Relaxed surfaces of MgCa3P2N8Li6 (P1)

Miller indices refer to the conventional cell with roughly a = 5.9 Å, b = 6.6 Å, c = 5.5 Å, alpha = 90.0°, beta = 90.5°, gamma = 90.0°. A slab's termination, or an adsorbate's site, needn't be the most stable one. Unless it was free, the lattice is the bulk crystal's, which may come from another functional.

A (10-1) slab (9 Ca, 18 Li, 3 Mg, 24 N and 6 P atoms), relaxed in r2SCAN with the first 22 atoms held:
60
Lattice="6.7422 0 0 -0.0637 8.121 0 0 0 26.6669" pbc="T T F"
Li 6.51 5.616 11.245
Li 2.954 7.499 11.466
Mg 3.527 2.053 11.568
Li 0.086 7.872 11.825
N 4.851 0.292 11.935
N 1.688 1.073 12.03
N 6.214 6.332 13.014
N 3.49 6.276 13.098
P 4.838 7.252 13.143
Ca 1.585 4.916 13.231
Li 5.336 1.442 13.422
P 1.589 1.937 13.496
Ca 4.955 4.297 13.46
Li 2.51 7.964 13.529
N 0.207 2.89 13.56
N 2.996 2.864 13.559
N 4.774 8.041 14.655
N 1.557 0.9 14.782
Li 3.497 1.433 15.091
Ca 0.153 7.074 15.121
Li 6.618 1.834 15.201
Li 3.061 3.718 15.422
Li 3.577 2.764 7.412
Li 0.065 3.393 7.827
N 4.892 4.069 8.03
Mg 3.416 5.416 8.079
N 1.484 4.861 8.182
Li 6.328 5.51 8.231
N 6.269 2.022 9.133
N 3.502 1.998 9.21
Ca 1.554 0.612 9.308
P 4.888 2.983 9.322
Li 2.151 3.504 9.452
P 1.476 5.802 9.587
N 2.91 6.724 9.565
N 0.162 6.797 9.648
Ca 4.931 8.118 9.572
N 4.806 3.662 10.836
N 1.509 4.763 10.871
Li 3.51 5.187 11.047
Ca 0.161 2.786 11.217
Mg 3.6 6.314 15.465
Li 0.25 4.054 15.771
N 4.976 4.572 15.845
N 1.719 5.419 15.884
N 3.636 2.427 16.952
Ca 1.724 1.047 17.107
N 6.36 2.508 17.088
P 4.943 3.442 17.071
Ca 4.998 0.452 17.215
Li 5.499 5.747 17.363
P 1.694 6.168 17.369
N 3.09 7.118 17.444
N 0.294 7.178 17.503
Li 2.984 3.748 18.276
N 4.861 4.307 18.529
N 1.636 5.147 18.695
Li 3.53 5.801 18.904
Ca 0.085 3.516 19.084
Li 0.358 6.458 19.251

A (10-1) slab (18 Ca, 36 Li, 6 Mg, 48 N and 12 P atoms), relaxed in r2SCAN with the first 46 atoms held:
120
Lattice="8.1213 0 0 0.1057 13.4841 0 0 0 26.8875" pbc="T T F"
Li 0.902 3.389 11.356
Ca 6.569 6.689 11.385
Li 0.955 10.131 11.356
Ca 6.622 13.431 11.385
Li 1.278 0.266 11.466
Li 1.331 7.008 11.466
Li 3.19 3.808 11.687
Li 3.243 10.55 11.687
Mg 5.86 3.277 11.789
Mg 5.913 10.019 11.789
Li 3.584 6.673 12.046
Li 3.637 13.415 12.046
N 4.089 1.966 12.156
N 4.141 8.708 12.156
N 4.895 5.124 12.251
N 4.948 11.866 12.251
N 1.997 0.557 13.234
N 2.05 7.299 13.234
N 1.962 3.281 13.319
N 2.015 10.023 13.319
P 2.928 1.926 13.364
P 2.981 8.668 13.364
Ca 0.617 5.197 13.452
Ca 0.67 11.939 13.452
Li 5.236 1.473 13.643
Li 5.288 8.215 13.643
Ca 8.093 1.831 13.681
Li 3.658 4.247 13.75
P 5.759 5.216 13.717
Ca 8.146 8.573 13.681
Li 3.711 10.989 13.75
P 5.812 11.958 13.717
N 6.676 3.801 13.78
N 6.723 6.59 13.781
N 6.728 10.544 13.78
N 6.776 13.332 13.781
N 3.717 1.983 14.875
N 3.77 8.726 14.875
N 4.723 5.256 15.002
N 4.776 11.998 15.002
Li 5.241 3.311 15.312
Ca 2.786 6.611 15.341
Li 5.294 10.054 15.312
Ca 2.839 13.353 15.341
Li 5.617 0.188 15.422
Li 5.67 6.93 15.422
Li 6.582 3.25 7.534
Li 5.721 8.496 7.487
Li 7.119 10.634 7.718
Li 7.274 6.593 8.144
N 7.847 8.631 8.069
Li 7.187 13.451 8.056
N 7.808 1.853 8.161
Li 1.281 7.085 8.222
Li 1.102 0.377 8.314
Mg 1.076 3.288 8.34
Mg 1.231 9.967 8.331
N 0.529 5.232 8.374
N 0.487 11.877 8.393
N 5.804 10.056 9.137
N 5.805 7.345 9.202
N 5.735 0.549 9.309
N 5.739 3.306 9.3
P 6.803 8.716 9.405
Ca 4.437 12.02 9.435
P 6.714 1.922 9.452
Ca 4.393 5.23 9.491
Li 7.329 4.47 9.731
N 2.48 13.34 9.727
Ca 3.739 1.829 9.787
N 2.383 3.878 9.804
P 1.461 5.311 9.775
N 2.465 6.626 9.777
Ca 3.769 8.572 9.844
N 2.44 10.605 9.807
Li 7.366 11.229 9.847
P 1.492 12.027 9.771
N 7.424 2.065 10.943
N 7.46 8.862 10.897
N 0.423 5.336 11.053
N 0.495 12.057 11.075
Mg 1.997 3.182 15.716
Li 7.567 3.836 15.84
Mg 2.035 9.876 15.759
Li 7.609 10.56 15.821
N 1.144 5.061 16.038
Li 7.955 13.29 16.037
N 0.238 1.811 16.063
Li 7.911 6.544 16.076
N 0.288 8.558 16.066
N 1.177 11.803 16.087
N 6.217 3.151 17.193
N 6.262 9.922 17.185
N 6.285 0.429 17.299
P 7.226 1.841 17.298
N 6.349 7.193 17.339
P 7.28 8.606 17.316
Ca 4.901 11.823 17.345
Ca 4.853 5.111 17.386
Ca 4.239 1.834 17.471
Ca 4.29 8.525 17.539
Li 1.417 1.308 17.589
N 2.811 3.681 17.65
P 1.872 5.119 17.587
P 1.919 11.833 17.589
N 2.888 6.46 17.655
Li 1.459 7.878 17.699
N 2.868 10.444 17.669
N 2.927 13.232 17.712
Li 7.469 3.752 18.602
Li 7.57 10.545 18.566
N 8.147 8.722 18.736
N 8.091 1.896 18.754
N 0.743 5.096 18.766
N 0.883 11.901 18.895
Li 1.465 3.291 19.083
Li 1.534 9.982 19.112
Ca 7.375 13.434 19.31
Ca 7.501 6.73 19.378
Li 2.167 13.213 19.452
